Relaxed point defects in DyRuBBe (P212121)

Each is one defect in a periodic cell, named by the atoms that it adds and removes. Nearby atoms may have rearranged, and its site needn't be the most stable one. Unless it was free, the lattice is the bulk crystal's, which may come from another functional.

One Dy vacancy (B16Be16Dy15Ru16), relaxed in r2SCAN:
63
Lattice="6.1098 -5.5088 6.3013 -6.1098 -5.5088 6.3013 -6.1098 -5.5088 -6.3013" pbc="T T T"
B -5.246 -5.892 -5.076
Dy -6.062 -6.781 -2.403
B -3.876 -5.129 -1.969
Be -3.842 -8.643 -1.875
Be -2.231 -5.88 -1.282
B -8.289 -7.859 -1.221
B -2.171 -7.89 -1.224
B -2.197 -2.372 -1.207
Dy -6.126 -9.679 -0.681
Ru -4.068 -6.857 -0.392
Ru -7.166 -7.016 0.41
Ru -1.052 -6.978 0.407
Ru -1.066 -1.462 0.416
Dy -9.183 -9.604 0.646
Dy -3.161 -4.117 0.627
Dy -3.055 -9.593 0.669
B -5.262 -5.907 1.122
B -5.254 -11.432 1.18
B 0.873 -5.883 1.239
Be -5.293 -7.927 1.279
Be 0.812 -7.89 1.313
Be 0.806 -2.392 1.322
Be -6.909 -10.658 1.856
Be -0.8 -10.643 1.888
B -6.974 -8.653 1.938
Be -0.805 -5.168 1.905
B -0.827 -8.677 1.97
B -0.864 -3.128 1.967
Dy -9.13 -12.366 2.493
Dy -3.044 -12.366 2.492
Dy -3.035 -6.84 2.496
Ru -5.044 -9.737 2.747
Ru 1.117 -9.738 2.725
Ru 1.068 -4.227 2.754
Ru -8.105 -9.551 3.573
Ru -2.063 -9.537 3.583
Ru -2 -4.032 3.553
Dy -6.06 -12.432 3.794
Dy -6.099 -6.9 3.78
Dy 0.008 -7.058 3.9
B -3.921 -10.629 4.39
Be -3.92 -8.618 4.426
B -3.916 -5.109 4.367
B 2.2 -5.126 4.366
Be -3.855 -14.119 4.452
Be 2.206 -8.637 4.48
Be -2.256 -11.365 5.006
B -2.277 -7.846 5.044
Be -2.256 -5.862 4.992
Be 3.881 -5.861 5.011
Dy -6.126 -15.18 5.661
Dy -6.149 -9.675 5.678
Ru -4.117 -12.299 5.922
Ru -4.144 -6.788 5.894
Ru 2.025 -6.757 5.905
Ru -1.101 -6.954 6.688
Dy -3.009 -9.569 6.894
Be 0.727 -8.021 7.408
Be -0.737 -10.586 8.023
B -0.874 -8.611 8.278
Dy -3.015 -12.343 8.805
Ru 1.069 -9.72 9.07
Ru -1.967 -9.558 9.824
